Relaxed structures: La2IrRu2Ni

In La2IrRu2Ni, every Ir atom was replaced by Fe, Co or Os. Each began in the structure of La2IrRu2Ni, and the atoms and the lattice relaxed within its symmetry.

La2IrRu2Ni (C2/m), relaxed in optPBE-vdW (VASP):
{"group": "C2/m", "cell": {"a": 9.488, "b": 5.195, "c": 5.427, "beta": 122.71}, "sites": [["Ir", "2c", 0, 0, 0.5], ["La", "4i", 0.1222, 0.5, 0.3703], ["Ni", "2a", 0, 0, 0], ["Ru", "4e", 0.25, 0.25, 0]]}

La2IrRu2Ni (C2/m), relaxed in optB88-vdW (SIESTA):
{"group": "C2/m", "cell": {"a": 9.402, "b": 5.218, "c": 5.378, "beta": 122.69}, "sites": [["Ir", "2c", 0, 0, 0.5], ["La", "4i", 0.1225, 0.5, 0.3712], ["Ni", "2a", 0, 0, 0], ["Ru", "4e", 0.25, 0.25, 0]]}

La2FeRu2Ni (C2/m), spin-polarized, relaxed in PBEsol (VASP):
{"group": "C2/m", "cell": {"a": 8.793, "b": 5.336, "c": 5.18, "beta": 121.85}, "sites": [["Fe", "2c", 0, 0, 0.5], ["La", "4i", 0.124, 0.5, 0.8709], ["Ni", "2a", 0, 0, 0], ["Ru", "4f", 0.25, 0.25, 0.5]]}

La2FeRu2Ni (C2/m), spin-polarized, relaxed in optPBE-vdW (VASP):
{"group": "C2/m", "cell": {"a": 8.945, "b": 5.469, "c": 5.268, "beta": 121.45}, "sites": [["Fe", "2c", 0, 0, 0.5], ["La", "4i", 0.1246, 0.5, 0.8696], ["Ni", "2a", 0, 0, 0], ["Ru", "4f", 0.25, 0.25, 0.5]]}

La2CoRu2Ni (C2/m), spin-polarized, relaxed in PBEsol (VASP):
{"group": "C2/m", "cell": {"a": 9.082, "b": 5.103, "c": 5.297, "beta": 123.93}, "sites": [["Co", "2c", 0, 0, 0.5], ["La", "4i", 0.1213, 0.5, 0.8675], ["Ni", "2a", 0, 0, 0], ["Ru", "4f", 0.25, 0.25, 0.5]]}

La2CoRu2Ni (C2/m), spin-polarized, relaxed in optPBE-vdW (VASP):
{"group": "C2/m", "cell": {"a": 9.248, "b": 5.196, "c": 5.44, "beta": 123.93}, "sites": [["Co", "2c", 0, 0, 0.5], ["La", "4i", 0.12, 0.5, 0.8655], ["Ni", "2a", 0, 0, 0], ["Ru", "4f", 0.25, 0.25, 0.5]]}

La2OsRu2Ni (C2/m), relaxed in PBEsol (VASP):
{"group": "C2/m", "cell": {"a": 8.665, "b": 5.55, "c": 5.309, "beta": 123.2}, "sites": [["La", "4i", 0.1243, 0.5, 0.8709], ["Ni", "2a", 0, 0, 0], ["Os", "2c", 0, 0, 0.5], ["Ru", "4f", 0.25, 0.25, 0.5]]}

La2OsRu2Ni (C2/m), relaxed in optPBE-vdW (VASP):
{"group": "C2/m", "cell": {"a": 8.822, "b": 5.648, "c": 5.416, "beta": 123.18}, "sites": [["La", "4i", 0.1249, 0.5, 0.8695], ["Ni", "2a", 0, 0, 0], ["Os", "2c", 0, 0, 0.5], ["Ru", "4f", 0.25, 0.25, 0.5]]}

La2OsRu2Ni (C2/m), relaxed in optB88-vdW (SIESTA):
{"group": "C2/m", "cell": {"a": 8.802, "b": 5.653, "c": 5.372, "beta": 123.25}, "sites": [["La", "4i", 0.1256, 0.5, 0.8712], ["Ni", "2a", 0, 0, 0], ["Os", "2c", 0, 0, 0.5], ["Ru", "4f", 0.25, 0.25, 0.5]]}

La2CoRu2Ni (C2/m), held on the lattice of La2IrRu2Ni, spin-polarized, relaxed in r2SCAN (VASP):
{"group": "C2/m", "cell": {"a": 9.431, "b": 5.103, "c": 5.389, "beta": 122.28}, "sites": [["Co", "2c", 0, 0, 0.5], ["La", "4i", 0.1179, 0.5, 0.3655], ["Ni", "2a", 0, 0, 0], ["Ru", "4e", 0.25, 0.25, 0]]}

La2CoRu2Ni (C2/m), held on the lattice of La2IrRu2Ni, spin-polarized, relaxed in PBEsol (VASP):
{"group": "C2/m", "cell": {"a": 9.307, "b": 5.112, "c": 5.32, "beta": 122.88}, "sites": [["Co", "2c", 0, 0, 0.5], ["La", "4i", 0.1208, 0.5, 0.371], ["Ni", "2a", 0, 0, 0], ["Ru", "4e", 0.25, 0.25, 0]]}

La2CoRu2Ni (C2/m), held on the lattice of La2IrRu2Ni, spin-polarized, relaxed in optPBE-vdW (VASP):
{"group": "C2/m", "cell": {"a": 9.488, "b": 5.195, "c": 5.427, "beta": 122.7}, "sites": [["Co", "2c", 0, 0, 0.5], ["La", "4i", 0.1197, 0.5, 0.3687], ["Ni", "2a", 0, 0, 0], ["Ru", "4e", 0.25, 0.25, 0]]}
